Relaxed crystal structures

KO2 (C2/c), relaxed in r2SCAN:
{"group": "C2/c", "cell": {"a": 9.472, "b": 4.127, "c": 7.449, "beta": 127.85}, "sites": [["K", "4c", 0.25, 0.25, 0], ["O", "8f", 0.0471, 0.1369, 0.544]]}

NaO3 (Imm2), relaxed in r2SCAN:
{"group": "Imm2", "cell": {"a": 3.506, "b": 5.282, "c": 5.635}, "sites": [["Na", "2a", 0, 0, 0.6], ["O", "2a", 0, 0, 0.1175], ["O", "4d", 0, 0.2113, -0.0148]]}

Ca(O2)2 (C2/m), relaxed in r2SCAN:
{"group": "I2/m", "cell": {"a": 4.065, "b": 4.029, "c": 7.868, "beta": 93.38}, "sites": [["Ca", "2a", 0, 0, 0], ["O", "4i", -0.0386, 0.5, 0.1662], ["O", "4i", 0.9813, 0.5, 0.3334]]}

NaO3 (Imm2), relaxed in HSE06:
{"group": "Imm2", "cell": {"a": 3.531, "b": 5.281, "c": 5.826}, "sites": [["Na", "2a", 0, 0, 0.6], ["O", "2a", 0, 0, 0.1052], ["O", "4d", 0, 0.2083, -0.0204]]}

NaO2 (Pnnm), relaxed in HSE06:
{"group": "Pnnm", "cell": {"a": 4.373, "b": 5.529, "c": 3.402}, "sites": [["Na", "2a", 0, 0, 0], ["O", "4g", 0.1128, 0.4217, 0]]}

MgO3(O2) (Pmm2), relaxed in r2SCAN:
{"group": "Pmm2", "cell": {"a": 3.357, "b": 6.088, "c": 3.845}, "sites": [["Mg", "1a", 0, 0, 0], ["O", "1c", 0.5, 0, 0.3169], ["O", "1c", 0.5, 0, 0.6624], ["O", "2g", 0, 0.3213, 0.864], ["O", "1b", 0, 0.5, 0.0596]]}

Na(O2)2 (C2/m), relaxed in r2SCAN:
{"group": "I2/m", "cell": {"a": 4.658, "b": 5.912, "c": 5.09, "beta": 112.92}, "sites": [["Na", "2a", 0, 0, 0], ["O", "8j", 0.0882, 0.2217, 0.4329]]}

Na(O2)2 (C2/m), relaxed in HSE06:
{"group": "I2/m", "cell": {"a": 4.75, "b": 5.913, "c": 5.25, "beta": 109.16}, "sites": [["Na", "2a", 0, 0, 0], ["O", "8j", 0.0864, 0.2175, 0.4333]]}
